Relaxed point defects in ZrTa2C3 (P63/mmc)

Each is one defect in a periodic cell, named by the atoms that it adds and removes. Nearby atoms may have rearranged, and its site needn't be the most stable one. Unless it was free, the lattice is the bulk crystal's, which may come from another functional.

One interstitial H atom (C24HTa16Zr8), relaxed in r2SCAN with the lattice free:
49
Lattice="-3.1925 -5.5475 0 -6.4005 0.009 0 0 0 -16.1228" pbc="T T T"
Zr -6.387 -0.01 -16.113
C -6.38 -3.71 -14.678
C -3.181 -3.713 -14.676
C -4.783 -0.937 -14.676
C -1.584 -0.941 -14.675
Ta -7.98 -4.634 -13.513
Ta -4.781 -4.637 -13.516
Ta -6.384 -1.862 -13.516
Ta -3.184 -1.865 -13.515
C -7.982 -2.783 -12.099
C -4.783 -2.788 -12.099
C -6.386 -0.009 -12.099
C -3.186 -0.013 -12.099
Ta -7.98 -4.634 -10.685
Ta -4.781 -4.637 -10.681
Ta -6.384 -1.862 -10.681
Ta -3.184 -1.865 -10.682
C -6.38 -3.71 -9.519
C -3.181 -3.713 -9.521
C -4.783 -0.937 -9.521
C -1.584 -0.941 -9.522
Zr -7.979 -2.783 -8.072
Zr -4.777 -2.784 -8.066
Zr -6.387 -0.01 -8.084
Zr -3.184 -0.011 -8.072
C -7.976 -4.631 -6.653
C -4.776 -4.641 -6.631
C -6.384 -1.855 -6.631
C -3.184 -1.864 -6.627
Ta -3.146 -3.755 -5.491
Ta -6.378 -3.709 -5.466
Ta -4.802 -0.887 -5.491
Ta -1.586 -0.942 -5.466
C -7.98 -2.785 -4.037
C -4.812 -2.804 -4.037
H -3.824 -2.234 -4.037
C -6.372 -0.001 -4.037
C -3.186 -0.011 -4.037
Ta -3.146 -3.755 -2.583
Ta -6.378 -3.709 -2.608
Ta -4.802 -0.887 -2.583
Ta -1.586 -0.942 -2.608
C -7.976 -4.631 -1.421
C -4.776 -4.641 -1.444
C -6.384 -1.855 -1.444
C -3.184 -1.864 -1.447
Zr -7.979 -2.783 -0.003
Zr -4.777 -2.784 -0.009
Zr -3.184 -0.011 -0.003
